Relaxed surfaces of Si8GeAs7 (P2/m)

Miller indices refer to the conventional cell with roughly a = 13.8 Å, b = 3.7 Å, c = 19.4 Å, beta = 121.5°. A slab's termination, or an adsorbate's site, needn't be the most stable one. Unless it was free, the lattice is the bulk crystal's, which may come from another functional.

A (201) slab (42 As, 6 Ge and 48 Si atoms), relaxed in r2SCAN:
96
Lattice="3.7001 0 0 0 47.3441 0 0 0 30.7522" pbc="T T F"
As 1.85 44.48 7.751
As 0 0.468 8.113
Si 1.85 46.557 8.942
Si 0 43.799 9.062
As 1.85 3.54 9.408
Ge 1.85 18.107 9.414
Si 0 2.09 9.845
As 0 7.222 9.791
As 1.85 10.836 9.8
As 0 14.67 9.847
As 0 21.592 10.043
Si 0 17.003 10.285
Si 0 9.489 10.467
Si 1.85 20.171 10.59
As 1.85 25.853 10.608
As 0 29.2 10.929
Si 1.85 45.881 11.18
Si 1.85 6.803 11.276
Si 1.85 14.304 11.325
As 0 44.393 11.388
Si 1.85 4.48 11.614
Si 1.85 27.939 11.743
Si 1.85 12.04 11.914
Si 0 25.074 11.91
Si 0 22.75 12.145
Si 0 1.62 12.151
As 1.85 32.273 12.256
Si 0 16.969 12.663
Si 0 30.809 12.67
Ge 1.85 0.309 12.799
Si 0 9.35 12.76
Si 1.85 20.034 12.929
As 0 3.845 13.004
As 0 36.245 13.094
As 1.85 15.614 13.345
As 1.85 7.984 13.405
As 0 11.629 13.401
As 1.85 22.302 13.613
As 0 18.951 13.955
Si 1.85 27.253 13.98
As 1.85 39.763 13.968
As 0 25.772 14.217
Si 0 38.292 14.28
Si 1.85 35.496 14.438
Si 1.85 33.159 14.477
As 0 43.396 14.894
Si 0 30.313 14.972
Ge 1.85 46.898 15.147
Ge 1.85 29.008 15.605
Si 0 45.593 15.78
As 0 32.51 15.858
Si 1.85 40.411 16.314
Si 1.85 42.747 16.276
As 0 2.79 16.535
Si 0 37.614 16.473
Si 1.85 1.31 16.772
As 0 9.611 16.797
As 1.85 36.143 16.784
As 1.85 6.26 17.14
As 1.85 20.578 17.347
As 1.85 12.948 17.407
As 0 16.933 17.351
As 0 24.718 17.748
As 0 39.661 17.658
Si 1.85 8.529 17.823
Si 0 19.212 17.993
Ge 1.85 28.253 17.953
Si 0 11.594 18.089
Si 0 45.097 18.083
As 1.85 43.633 18.496
Si 0 5.812 18.607
Si 0 26.942 18.601
Si 0 3.488 18.842
Si 1.85 16.522 18.838
Si 1.85 0.623 19.009
Si 1.85 24.082 19.139
Si 1.85 14.259 19.427
As 0 31.513 19.364
Si 1.85 21.759 19.476
Si 1.85 30.025 19.572
As 0 46.706 19.823
As 1.85 2.709 20.144
Si 1.85 8.392 20.162
Si 0 19.074 20.285
Si 0 11.56 20.467
As 0 6.971 20.709
As 0 13.892 20.905
Si 0 26.472 20.908
As 1.85 17.726 20.952
As 0 21.34 20.961
Ge 1.85 10.455 21.339
As 1.85 25.022 21.344
Si 0 32.107 21.69
Si 1.85 29.35 21.81
As 0 28.094 22.639
As 1.85 31.426 23.001

A (102) slab (28 As, 4 Ge and 32 Si atoms), relaxed in r2SCAN with the first 30 atoms held:
64
Lattice="3.7001 0 0 0 40.8594 0 0 0 27.115" pbc="T T F"
As 0 37.228 11.295
Ge 1.85 40.77 11.34
As 0 17.796 11.482
Si 0 20.163 11.455
Si 1.85 30.986 11.509
Si 0 27.976 11.761
As 1.85 33.342 11.782
Si 1.85 23.029 12.119
As 0 10.724 12.403
As 1.85 14.062 12.427
As 1.85 26.798 12.718
As 0 30.136 12.742
Si 1.85 17.831 13.026
As 1.85 7.518 13.363
Si 0 12.883 13.384
Si 1.85 9.873 13.636
Si 0 20.696 13.69
As 0 23.063 13.663
Ge 1.85 0.089 13.805
As 0 3.631 13.85
Si 1.85 15.757 14.12
Si 1.85 2.34 14.632
As 1.85 19.586 14.712
Si 0 7.299 14.866
Si 0 39.977 14.897
As 0 37.598 14.952
As 0 15.692 15.646
Si 0 5.132 15.732
Si 0 13.313 15.702
As 1.85 33.704 15.886
As 0 39.154 6.946
As 1.85 1.621 6.988
Si 0 0.443 7.935
As 1.85 35.944 7.907
Si 1.85 38.298 8.18
Ge 1.85 28.465 8.38
As 0 32.008 8.406
Si 1.85 3.236 8.749
Si 1.85 30.704 9.187
Si 0 27.531 9.432
Si 0 35.711 9.413
As 0 25.158 9.491
Si 0 0.885 10.243
As 0 3.286 10.231
Si 0 33.532 10.268
As 1.85 21.275 10.435
Si 1.85 38.516 10.509
Si 1.85 25.093 11.014
Si 1.85 10.13 15.96
Si 1.85 37.532 16.476
As 0 8.823 16.733
Ge 1.85 12.374 16.746
As 0 30.203 16.907
Si 0 32.585 16.918
Si 1.85 2.55 16.963
As 1.85 4.903 17.234
Si 0 40.406 17.212
Si 1.85 35.452 17.572
As 0 1.699 18.196
As 1.85 39.226 18.167
Si 1.85 30.334 18.406
Si 0 33.129 19.147
As 0 35.497 19.114
As 1.85 32.031 20.161
